Relaxed surfaces of Ti5Sn2H8 (Cmmm)

Miller indices refer to the conventional cell with roughly a = 3.1 Å, b = 31.9 Å, c = 3.0 Å. A slab's termination, or an adsorbate's site, needn't be the most stable one. Unless it was free, the lattice is the bulk crystal's, which may come from another functional.

A (010) slab (8 H, 2 Sn and 5 Ti atoms), relaxed in r2SCAN with the first 7 atoms held:
15
Lattice="3.0309 0 0 0 3.0763 0 0 0 28.0272" pbc="T T F"
Ti 1.515 0 11.711
H 1.515 1.538 12.849
H 0 0 12.87
Ti 0 1.538 14.014
H 0 0 15.157
H 1.515 1.538 15.179
Ti 1.515 0 16.316
Sn 1.515 0 7.245
Ti 0 1.538 9.409
H 0 0 10.529
H 1.515 1.538 10.551
H 0 0 17.499
H 1.515 1.538 17.476
Ti 0 1.538 18.619
Sn 1.515 0 20.782
